Relaxed structures from a DFT study of the reaction Si2H6* → SiH3SiH2* + H* on Ru(0001) precovered with 11.8 Si per nm²

They can include metastable forms and reference structures, such as a clean host or a free molecule. Learned potentials proposed many of the starting structures, and made any amorphous part.

A slab (Ru64Si12), relaxed in rev-vdW-DF2 with the first 32 atoms held:
76
Lattice="10.8425 0 0 -5.4212 9.3898 0 0 0 27.5" pbc="T T F"
Ru 0 1.565 6
Ru 2.711 1.565 6
Ru 5.421 1.565 6
Ru 8.132 1.565 6
Ru -1.355 3.912 6
Ru 1.355 3.912 6
Ru 4.066 3.912 6
Ru 6.777 3.912 6
Ru -2.711 6.26 6
Ru 0 6.26 6
Ru 2.711 6.26 6
Ru 5.421 6.26 6
Ru -4.066 8.607 6
Ru -1.355 8.607 6
Ru 1.355 8.607 6
Ru 4.066 8.607 6
Ru 1.355 0.783 8.138
Ru 4.066 0.783 8.138
Ru 6.777 0.783 8.138
Ru 9.487 0.783 8.138
Ru 0 3.13 8.138
Ru 2.711 3.13 8.138
Ru 5.421 3.13 8.138
Ru 8.132 3.13 8.138
Ru -1.355 5.477 8.138
Ru 1.355 5.477 8.138
Ru 4.066 5.477 8.138
Ru 6.777 5.477 8.138
Ru -2.711 7.825 8.138
Ru 0 7.825 8.138
Ru 2.711 7.825 8.138
Ru 5.421 7.825 8.138
Ru 0.003 1.57 10.213
Ru 2.721 1.579 10.236
Ru 5.435 1.557 10.246
Ru 8.123 1.568 10.223
Ru -1.352 3.904 10.241
Ru 1.367 3.902 10.223
Ru 6.777 3.903 10.232
Ru -2.707 6.278 10.211
Ru -0.003 6.273 10.229
Ru 2.721 6.26 10.236
Ru 4.098 8.576 10.248
Ru 4.066 3.916 10.274
Ru 5.4 6.284 10.258
Ru -4.084 8.574 10.252
Ru -1.338 8.588 10.268
Ru 1.349 8.595 10.299
Ru 1.361 0.804 12.3
Ru 4.056 0.789 12.337
Ru 9.482 0.806 12.283
Ru 1.321 5.448 12.314
Ru -1.4 5.464 12.333
Ru 6.81 5.465 12.315
Ru 6.789 0.796 12.427
Ru 0.008 3.093 12.378
Ru 5.431 3.131 12.395
Ru 8.154 3.132 12.407
Ru -2.711 7.832 12.386
Ru 2.725 7.815 12.437
Ru 2.678 3.116 12.455
Ru 4.051 5.467 12.487
Ru -0.019 7.796 12.62
Ru 5.435 7.819 12.883
Si 5.372 1.557 14.303
Si 1.328 2.182 14.325
Si 9.496 2.241 14.306
Si -2.73 4.741 14.306
Si -0.111 5.897 14.308
Si 2.447 6.127 14.324
Si 4.085 3.855 14.406
Si 5.682 5.845 14.382
Si 1.481 8.66 14.43
Si -1.406 8.772 14.367
Si -3.85 8.955 14.356
Si 3.913 9.033 14.374
